Relaxed surfaces of La5Sn2O12 (C2/m)

Miller indices refer to the conventional cell with roughly a = 13.2 Å, b = 6.3 Å, c = 7.8 Å, beta = 107.1°. A slab's termination, or an adsorbate's site, needn't be the most stable one. Unless it was free, the lattice is the bulk crystal's, which may come from another functional.

A (11-2) slab (20 La, 48 O and 8 Sn atoms, net moment 1.8 μB), relaxed in r2SCAN with the first 31 atoms held:
76
Lattice="7.2502 0 0 -0.1368 12.6518 0 0 0 28.4812" pbc="T T F"
La 4.281 0.174 11.933
La 1.263 2.655 11.928
La 4.585 4.553 11.993
La 0.657 6.45 12.058
La 4.89 8.932 12.053
O 6.561 1.131 12.457
O 2.238 4.706 12.795
O 5.61 6.659 12.823
Sn 0.244 11.986 12.793
O 2.081 0.474 12.854
O 5.675 11.049 12.878
O 1.268 10.234 13.191
O 5.238 3.424 14.084
O 4.561 0.532 14.421
O 0.83 2.61 14.397
Sn 6.261 1.673 14.482
O 0.896 6.999 14.452
O 4.267 8.953 14.48
O -0.056 12.528 14.818
La 1.616 4.727 15.222
La 5.848 7.208 15.217
La 2.361 0.833 15.342
La 1.92 9.106 15.282
La 5.242 11.003 15.347
O 3.896 5.683 15.745
Sn 4.966 3.887 16.081
O 6.666 5.027 16.143
O 6.823 9.258 16.084
O 2.945 11.212 16.112
O 3.147 2.95 16.167
O 5.99 2.135 16.479
O 5.842 6.188 7.631
O 2.644 4.158 7.668
Sn 4.371 4.986 8.06
O 6.142 10.559 8.078
O 2.233 12.517 8.133
O 5.415 3.334 8.286
La 6.723 8.351 8.596
La 3.833 10.879 8.672
La 3.387 1.888 8.818
La 0.348 4.304 8.755
La -0.027 12.559 8.838
O 1.839 9.236 9.119
O 1.135 6.531 9.294
O 4.532 8.495 9.382
O 4.964 0.172 9.512
O 1.07 2.18 9.455
Sn 2.849 7.473 9.615
O 3.868 5.725 9.881
O 0.534 11.532 10.81
O 6.968 4.472 11.047
O 7.068 8.637 11.008
O 3.37 10.678 11.048
O 3.564 2.46 11.117
Sn 1.525 9.786 11.187
O 2.582 7.983 11.553
O 2.635 7.932 17.3
O 1.559 0.816 17.734
Sn 3.637 6.199 17.733
O 1.927 5.091 17.767
O 5.446 7.131 17.816
O 5.467 11.512 17.832
O 4.671 4.402 18.139
La 6.346 1.098 18.484
La 6.253 9.328 18.472
La 3.136 11.635 18.499
La 2.698 2.866 18.63
La 7.02 5.387 18.599
O 1.201 10.172 18.986
O 4.185 1.163 19.092
O 1.418 0.651 19.151
O 0.353 3.18 19.193
Sn 2.27 8.505 19.215
O 0.57 7.469 19.494
O 3.96 9.55 19.473
O 3.234 6.71 19.766

A (11-2) slab (20 La, 48 O and 8 Sn atoms, net moment 3.8 μB), relaxed in r2SCAN:
76
Lattice="7.2502 0 0 -0.1368 12.6518 0 0 0 27.8997" pbc="T T F"
O 3.246 6.87 7.822
O 2.571 4.085 8.143
O 5.955 6.147 8.105
Sn 4.268 5.112 8.406
O 6.072 10.6 8.413
O 2.24 12.478 8.495
O 5.321 3.414 8.577
La 6.72 8.281 8.971
La 3.83 10.852 8.991
La 0.282 4.352 9.077
La 3.397 1.959 9.156
La -0.081 12.611 9.243
O 1.815 9.246 9.428
O 4.974 0.197 9.82
O 1.033 2.134 9.786
O 1.067 6.517 9.778
Sn 2.861 7.453 9.838
O 4.552 8.57 9.792
O 3.892 5.726 10.313
O 0.511 11.532 11.15
O 7.05 8.639 11.348
O 3.558 2.449 11.448
O 6.961 4.426 11.422
O 3.352 10.722 11.355
Sn 1.523 9.772 11.471
O 2.575 7.997 11.831
La 1.27 2.676 12.236
La 4.273 0.176 12.264
La 4.587 4.568 12.352
La 0.648 6.444 12.37
La 4.873 8.921 12.387
O 6.571 1.124 12.747
O 2.245 4.708 13.126
O 5.618 6.666 13.137
O 2.078 0.459 13.178
O 5.674 11.035 13.191
Sn 0.24 11.978 13.151
O 1.256 10.208 13.47
O 5.249 3.45 14.429
O 4.564 0.548 14.722
Sn 6.265 1.681 14.749
O 0.831 2.624 14.709
O 0.888 6.992 14.763
O 4.26 8.95 14.773
O -0.066 12.535 15.153
La 1.632 4.737 15.513
La 5.857 7.214 15.53
La 1.918 9.09 15.548
La 2.369 0.831 15.635
La 5.235 10.982 15.664
O 3.93 5.661 16.069
Sn 4.982 3.886 16.429
O 3.153 2.936 16.545
O 6.794 9.233 16.478
O 2.947 11.209 16.452
O 6.706 5.019 16.552
O 5.994 2.126 16.75
O 2.614 7.933 17.587
O 1.668 0.809 18.08
O 1.953 5.089 18.108
Sn 3.644 6.205 18.062
O 5.438 7.142 18.122
O 5.472 11.525 18.113
O 4.69 4.412 18.472
La 6.586 1.047 18.657
La 3.109 11.699 18.744
La 6.223 9.307 18.822
La 2.675 2.806 18.909
La 7.035 5.378 18.929
O 1.184 10.244 19.323
O 4.265 1.18 19.405
O 0.434 3.059 19.487
Sn 2.237 8.546 19.493
O 0.551 7.511 19.795
O 3.934 9.573 19.757
O 3.26 6.789 20.078

A (111) slab (15 La, 36 O and 6 Sn atoms, net moment 1 μB), relaxed in r2SCAN with the first 21 atoms held:
57
Lattice="7.2502 0 0 0.6081 9.9164 0 0 0 27.6801" pbc="T T F"
O 2.013 5.699 11.469
La 5.987 3.476 12.015
O 3.69 2.694 12.146
O 4.104 7.723 12.153
O 6.226 1.039 12.318
O 6.42 5.927 12.311
La 3.928 0.257 12.448
O 1.261 7.951 12.995
Sn 0.989 5.917 13.252
O 0.689 3.847 13.586
La 4.889 6.687 14.175
La 0 0 14.33
O 2.347 0.813 14.259
O 5.17 4.176 14.279
O 2.689 5.74 14.38
O 5.511 9.103 14.4
La 2.97 3.229 14.484
O 7.169 6.069 15.074
Sn 6.87 3.999 15.407
O 6.598 1.966 15.665
La 3.93 9.659 16.211
La 1.337 7.092 8.015
O 1.953 9.696 8.024
O 6.48 6.328 8.114
La 6.605 4.059 8.354
O 1.587 4.858 8.355
O 5.074 1.887 8.52
O 3.705 1.756 8.581
Sn 3.577 9.648 9.106
O 3.328 7.572 9.392
O 5.035 4.546 10.013
O 5.356 9.443 9.96
La 6.927 0.51 10.06
O 0.32 2.84 10.074
O 0.61 7.939 10.09
La 2.658 3.799 10.23
La 5.62 6.93 10.323
O 2.574 9.85 10.875
Sn 2.293 7.736 11.264
O 1.442 3.973 16.346
O 1.65 8.914 16.39
O 4.231 7.228 16.519
O 3.739 2.196 16.635
La 1.88 6.425 16.667
O 5.918 4.199 17.237
Sn 5.662 2.176 17.512
O 5.297 0.109 17.704
La 5.258 6.192 18.249
O 7.404 7.023 18.205
La 2.256 3.05 18.308
O 3.113 5.246 18.412
O 0.162 1.83 18.497
La 0.824 9.278 18.637
O 3.166 9.779 18.901
O 4.46 2.232 19.318
Sn 4.355 0.259 19.534
O 6.208 8.995 20.355
